Relaxed structures: Cmcm Sr2Ta2O7(010) on I4/mmm Ba2SnO4(001)

3 cells of Sr2Ta2O7(010) on 4 of Ba2SnO4(001), with [100] along [010]; the film is strained by +4.8% and −2.9% in the plane and −0.5% along its normal. The learned potential PET-MAD placed the film on the substrate, for up to three pairs of terminations. DFT then relaxed up to 6 Å on each side of the interface, with the rest of the substrate held and the rest of the film rigid, and the same atoms of each slab alone.

The interface (24 Ba, 132 O, 12 Sn, 24 Sr and 24 Ta atoms), relaxed in r2SCAN+rVV10:
216
Lattice="4.1438 0 0 0 16.5752 0 0 0 57.6" pbc="T T F"
O 4.139 0.004 6.529
O 4.139 4.147 6.529
O 4.139 8.291 6.529
O 4.139 12.435 6.529
Ba 2.072 2.072 6.627
Ba 2.072 6.216 6.627
Ba 2.072 10.36 6.627
Ba 2.072 14.504 6.627
O 2.069 0.001 8.571
Sn 4.14 0.001 8.569
O 4.142 2.074 8.572
O 2.069 4.144 8.571
Sn 4.14 4.145 8.569
O 4.142 6.217 8.572
O 2.069 8.288 8.571
Sn 4.14 8.289 8.569
O 4.142 10.361 8.572
O 2.069 12.432 8.571
Sn 4.14 12.432 8.569
O 4.142 14.505 8.572
Ba 2.067 2.071 10.514
Ba 2.067 6.215 10.514
Ba 2.067 10.359 10.514
Ba 2.067 14.503 10.514
O 4.143 0.005 10.638
O 4.143 4.149 10.638
O 4.143 8.293 10.638
O 4.143 12.436 10.638
O 2.072 2.072 13.134
O 2.072 6.216 13.134
O 2.072 10.36 13.134
O 2.072 14.503 13.134
Ba 0 0 13.259
Ba 0 4.144 13.259
Ba 0 8.288 13.259
Ba 0 12.431 13.259
O 2.072 0 15.205
O 0 2.072 15.205
Sn 2.072 2.072 15.205
O 2.072 4.144 15.205
O 0 6.216 15.205
Sn 2.072 6.216 15.205
O 2.072 8.288 15.205
O 0 10.36 15.205
Sn 2.072 10.36 15.205
O 2.072 12.431 15.205
O 0 14.503 15.205
Sn 2.072 14.503 15.205
Ba 0 0 17.151
Ba 0 4.144 17.151
Ba 0 8.288 17.151
Ba 0 12.431 17.151
O 2.072 2.072 17.276
O 2.072 6.216 17.276
O 2.072 10.36 17.276
O 2.072 14.503 17.276
O 0.004 8.248 19.709
O 0.004 12.499 19.719
Ba 2.075 10.371 19.846
O 0.003 0.083 19.864
O 0.003 4.072 19.852
Ba 2.074 6.186 19.89
Ba 2.074 14.548 19.904
Ba 2.074 2.075 19.971
O 2.076 8.312 21.738
O 0.004 10.369 21.7
O 2.076 12.426 21.748
O 0.003 6.229 21.809
Sn 0.004 8.32 21.756
Sn 0.004 12.419 21.769
O 0.003 14.51 21.841
Sn 0.003 -0.001 21.949
O 2.075 0.01 21.947
Sn 0.003 4.167 21.932
O 2.075 4.157 21.934
O 0.002 2.085 22.078
Ba 2.075 6.445 23.714
Ba 2.073 14.288 23.744
O 0.004 8.363 23.785
Ba 2.08 10.363 23.774
O 0.004 12.354 23.8
Ba 2.071 2.102 23.924
O 0.005 4.31 24.012
O 0.005 16.461 24.027
Sr 0.018 4.783 26.333
O 2.079 0.809 26.433
O 2.078 3.512 26.41
O 2.08 6.271 26.418
O 2.078 14.632 26.418
Sr 0.017 16.092 26.354
O 2.078 9.117 26.465
O 2.08 11.798 26.474
Sr 0.042 10.46 27.078
Ta 2.174 7.674 27.592
Ta 2.172 13.237 27.604
Ta 2.177 2.171 27.657
O 4.131 2.181 27.875
O 4.127 7.753 27.877
O 4.127 13.172 27.883
O 2.034 0.857 29.32
O 2.036 3.504 29.314
O 2.047 6.405 29.314
O 2.03 9.054 29.277
O 2.026 11.881 29.286
O 2.048 14.53 29.315
Sr 0.075 2.179 30.508
Ta 2.173 4.949 30.523
Sr 0.069 7.688 30.477
Ta 2.158 10.464 30.534
Sr 0.069 13.243 30.485
Ta 2.174 15.984 30.525
O 4.106 4.949 30.695
O 4.104 10.464 30.667
O 4.106 15.984 30.696
O 2.029 0.801 32.002
O 2.023 3.567 32.009
O 2.029 6.326 32.002
O 2.023 9.092 32.009
O 2.029 11.851 32.002
O 2.023 14.617 32.009
O 4.099 2.179 33.301
O 4.099 7.704 33.301
O 4.099 13.229 33.301
Ta 2.028 2.179 33.476
Sr 4.101 4.942 33.519
Ta 2.028 7.705 33.476
Sr 4.101 10.467 33.519
Ta 2.028 13.23 33.476
Sr 4.101 15.992 33.519
O 2.025 0.749 34.712
O 2.029 3.608 34.715
O 2.025 6.274 34.712
O 2.029 9.133 34.715
O 2.025 11.799 34.712
O 2.029 14.658 34.715
O 4.099 4.942 36.123
O 4.099 10.467 36.123
O 4.099 15.992 36.123
Ta 2.029 4.941 36.362
Ta 2.029 10.466 36.362
Ta 2.029 15.991 36.362
O 2.028 0.76 37.63
O 2.027 3.596 37.628
O 2.028 6.285 37.63
O 2.027 9.121 37.628
O 2.028 11.81 37.63
O 2.027 14.646 37.628
Sr 4.099 2.178 37.724
Sr 4.099 7.703 37.724
Sr 4.099 13.228 37.724
Sr 2.027 4.94 39.809
Sr 2.027 10.465 39.809
Sr 2.027 15.99 39.809
O 4.1 0.833 39.908
O 4.098 3.522 39.902
O 4.1 6.358 39.908
O 4.098 9.047 39.902
O 4.1 11.883 39.908
O 4.098 14.572 39.902
Ta 4.1 2.18 41.172
Ta 4.1 7.705 41.172
Ta 4.1 13.23 41.172
O 2.027 2.181 41.411
O 2.027 7.706 41.411
O 2.027 13.231 41.411
O 4.097 0.847 42.821
O 4.101 3.512 42.822
O 4.097 6.372 42.821
O 4.101 9.037 42.822
O 4.097 11.897 42.821
O 4.101 14.562 42.822
Sr 2.029 2.179 44.015
Sr 2.029 7.704 44.015
Sr 2.029 13.23 44.015
Ta 4.1 4.942 44.059
Ta 4.1 10.468 44.059
Ta 4.1 15.993 44.059
O 2.027 4.942 44.234
O 2.027 10.467 44.234
O 2.027 15.992 44.234
O 4.101 0.801 45.528
O 4.095 3.567 45.535
O 4.101 6.326 45.528
O 4.095 9.092 45.535
O 4.101 11.851 45.528
O 4.095 14.617 45.535
O 2.027 2.179 46.827
O 2.027 7.704 46.827
O 2.027 13.229 46.827
Ta 0.098 2.18 46.999
Ta 0.098 7.705 46.999
Ta 0.098 13.23 46.999
Sr 2.146 4.942 47.058
Sr 2.146 10.467 47.058
Sr 2.146 15.993 47.058
O 4.105 0.755 48.237
O 4.112 3.615 48.229
O 4.105 6.28 48.237
O 4.112 9.139 48.229
O 4.105 11.805 48.237
O 4.112 14.665 48.229
O 2.061 4.939 49.668
O 2.061 10.464 49.668
O 2.061 15.989 49.668
Ta 0.071 4.934 49.95
Ta 0.071 10.459 49.95
Ta 0.071 15.984 49.95
Sr 2.103 2.166 50.674
Sr 2.103 7.691 50.674
Sr 2.103 13.216 50.674
O 0.012 0.832 51.083
O 0.01 3.503 51.071
O 0.012 6.357 51.083
O 0.01 9.028 51.071
O 0.012 11.882 51.083
O 0.01 14.553 51.071

The strained slab of Cmcm Sr2Ta2O7(010) alone (84 O, 24 Sr and 24 Ta atoms), relaxed in r2SCAN+rVV10:
132
Lattice="4.1438 0 0 0 16.5752 0 0 0 38.4" pbc="T T F"
O 2.074 3.492 6.853
O 2.074 9.018 6.854
O 2.074 14.543 6.854
O 2.079 0.653 6.992
O 2.079 6.178 6.992
O 2.079 11.703 6.993
Sr 0.024 4.821 7.267
Sr 0.024 10.346 7.269
Sr 0.024 15.871 7.268
Ta 2.138 2.127 8.056
Ta 2.14 7.651 8.057
Ta 2.14 13.177 8.057
O 4.131 2.174 8.336
O 4.131 7.699 8.336
O 4.131 13.225 8.336
O 2.036 3.565 9.714
O 2.035 9.09 9.714
O 2.035 14.615 9.714
O 2.043 0.907 9.818
O 2.042 6.433 9.819
O 2.042 11.958 9.819
Sr 0.062 2.187 10.95
Ta 2.162 4.949 10.993
Sr 0.062 7.712 10.95
Ta 2.162 10.474 10.993
Sr 0.062 13.237 10.95
Ta 2.162 15.999 10.993
O 4.105 4.945 11.145
O 4.105 10.47 11.144
O 4.105 15.995 11.145
O 2.026 0.812 12.467
O 2.021 3.578 12.474
O 2.026 6.337 12.467
O 2.021 9.103 12.474
O 2.026 11.862 12.467
O 2.021 14.628 12.474
O 4.096 2.19 13.766
O 4.096 7.715 13.766
O 4.096 13.24 13.766
Ta 2.025 2.19 13.941
Ta 2.025 7.716 13.941
Ta 2.025 13.241 13.941
Sr 4.098 4.953 13.984
Sr 4.098 10.478 13.984
Sr 4.098 16.003 13.984
O 2.022 0.76 15.177
O 2.026 3.619 15.18
O 2.022 6.285 15.177
O 2.026 9.144 15.18
O 2.022 11.81 15.177
O 2.026 14.669 15.18
O 4.097 4.953 16.588
O 4.097 10.478 16.588
O 4.097 16.003 16.588
Ta 2.026 4.952 16.827
Ta 2.026 10.477 16.827
Ta 2.026 16.002 16.827
O 2.025 0.771 18.095
O 2.024 3.607 18.093
O 2.025 6.296 18.095
O 2.024 9.132 18.093
O 2.025 11.821 18.095
O 2.024 14.657 18.093
Sr 4.096 2.189 18.189
Sr 4.096 7.714 18.189
Sr 4.096 13.239 18.189
Sr 2.024 4.951 20.274
Sr 2.024 10.476 20.274
Sr 2.024 16.001 20.274
O 4.097 0.844 20.373
O 4.096 3.533 20.367
O 4.097 6.369 20.373
O 4.096 9.058 20.367
O 4.097 11.894 20.373
O 4.096 14.583 20.367
Ta 4.098 2.191 21.637
Ta 4.098 7.716 21.637
Ta 4.098 13.241 21.637
O 2.025 2.192 21.876
O 2.025 7.717 21.876
O 2.025 13.242 21.876
O 4.094 0.858 23.286
O 4.098 3.523 23.287
O 4.094 6.383 23.286
O 4.098 9.048 23.287
O 4.094 11.908 23.286
O 4.098 14.573 23.287
Sr 2.026 2.19 24.48
Ta 4.097 4.953 24.524
Sr 2.026 7.715 24.48
Ta 4.097 10.479 24.524
Sr 2.026 13.24 24.48
Ta 4.097 16.004 24.524
O 2.025 4.953 24.699
O 2.025 10.478 24.699
O 2.025 16.003 24.699
O 4.098 0.812 25.993
O 4.093 3.578 26
O 4.098 6.337 25.993
O 4.093 9.103 26
O 4.098 11.862 25.993
O 4.093 14.628 26
O 2.025 2.19 27.292
O 2.025 7.715 27.292
O 2.025 13.24 27.292
Ta 0.095 2.191 27.464
Sr 2.143 4.953 27.523
Ta 0.095 7.716 27.464
Sr 2.143 10.478 27.523
Ta 0.095 13.241 27.464
Sr 2.143 16.003 27.523
O 4.103 0.766 28.702
O 4.109 3.625 28.694
O 4.103 6.291 28.702
O 4.109 9.15 28.694
O 4.103 11.816 28.702
O 4.109 14.675 28.694
O 2.059 4.95 30.133
O 2.059 10.475 30.133
O 2.059 16 30.133
Ta 0.068 4.945 30.415
Ta 0.068 10.47 30.415
Ta 0.068 15.995 30.415
Sr 2.1 2.176 31.139
Sr 2.1 7.702 31.139
Sr 2.1 13.227 31.139
O 0.01 0.843 31.547
O 0.007 3.514 31.536
O 0.01 6.368 31.547
O 0.007 9.039 31.536
O 0.01 11.893 31.547
O 0.007 14.564 31.536
